Relaxed crystal structures

TiBe12 (I4/mmm), relaxed in PBE:
{"group": "I4/mmm", "cell": {"a": 7.331, "c": 4.142}, "sites": [["Ti", "2a", 0, 0, 0], ["Be", "8f", 0.25, 0.25, 0.25], ["Be", "8i", 0.3514, 0, 0], ["Be", "8j", 0.2822, 0.5, 0]]}

VBe12 (I4/mmm), relaxed in PBE:
{"group": "I4/mmm", "cell": {"a": 7.213, "c": 4.147}, "sites": [["V", "2a", 0, 0, 0], ["Be", "8f", 0.25, 0.25, 0.25], ["Be", "8i", 0.3488, 0, 0], ["Be", "8j", 0.2882, 0.5, 0]]}

NbBe12 (I4/mmm), relaxed in PBE:
{"group": "I4/mmm", "cell": {"a": 7.323, "c": 4.203}, "sites": [["Nb", "2a", 0, 0, 0], ["Be", "8f", 0.25, 0.25, 0.25], ["Be", "8i", 0.352, 0, 0], ["Be", "8j", 0.2826, 0.5, 0]]}

YCr4Al8 (I4/mmm), relaxed in PBE:
{"group": "I4/mmm", "cell": {"a": 8.981, "c": 5.116}, "sites": [["Y", "2a", 0, 0, 0], ["Cr", "8f", 0.25, 0.25, 0.25], ["Al", "8i", 0.3451, 0, 0], ["Al", "8j", 0.2759, 0.5, 0]]}

Li4LaAl8 (I4/mmm), relaxed in PBE:
{"group": "I4/mmm", "cell": {"a": 9.375, "c": 5.447}, "sites": [["La", "2a", 0, 0, 0], ["Al", "8f", 0.25, 0.25, 0.25], ["Li", "8i", 0.3528, 0, 0], ["Al", "8j", 0.2855, 0.5, 0]]}

Li4LaMg4Al4 (I4/mmm), relaxed in PBE:
{"group": "I4/mmm", "cell": {"a": 9.691, "c": 5.422}, "sites": [["La", "2a", 0, 0, 0], ["Li", "8f", 0.25, 0.25, 0.25], ["Mg", "8i", 0.3475, 0, 0], ["Al", "8j", 0.2881, 0.5, 0]]}

Li8LaAl4 (I4/mmm), relaxed in PBE:
{"group": "I4/mmm", "cell": {"a": 9.653, "c": 5.264}, "sites": [["La", "2a", 0, 0, 0], ["Li", "8f", 0.25, 0.25, 0.25], ["Li", "8i", 0.3594, 0, 0], ["Al", "8j", 0.2907, 0.5, 0]]}

Li4YAl8 (I4/mmm), relaxed in PBE:
{"group": "I4/mmm", "cell": {"a": 9.106, "c": 5.236}, "sites": [["Y", "2a", 0, 0, 0], ["Li", "8f", 0.25, 0.25, 0.25], ["Al", "8i", 0.3497, 0, 0], ["Al", "8j", 0.2788, 0.5, 0]]}

Li4YAl8 (I4/mmm), relaxed in PBE:
{"group": "I4/mmm", "cell": {"a": 9.334, "c": 5.339}, "sites": [["Y", "2a", 0, 0, 0], ["Al", "8f", 0.25, 0.25, 0.25], ["Li", "8i", 0.352, 0, 0], ["Al", "8j", 0.2867, 0.5, 0]]}

Li4LaAl8 (I4/mmm), relaxed in PBE:
{"group": "I4/mmm", "cell": {"a": 9.238, "c": 5.289}, "sites": [["La", "2a", 0, 0, 0], ["Li", "8f", 0.25, 0.25, 0.25], ["Al", "8i", 0.3523, 0, 0], ["Al", "8j", 0.2728, 0.5, 0]]}

ScBe12 (I4/mmm), relaxed in PBE:
{"group": "I4/mmm", "cell": {"a": 7.473, "c": 4.196}, "sites": [["Sc", "2a", 0, 0, 0], ["Be", "8f", 0.25, 0.25, 0.25], ["Be", "8i", 0.3536, 0, 0], ["Be", "8j", 0.2762, 0.5, 0]]}

Li8LaSi4 (I4/mmm), relaxed in PBE:
{"group": "I4/mmm", "cell": {"a": 8.953, "c": 5.316}, "sites": [["La", "2a", 0, 0, 0], ["Li", "8f", 0.25, 0.25, 0.25], ["Li", "8i", 0.3556, 0, 0], ["Si", "8j", 0.2918, 0.5, 0]]}
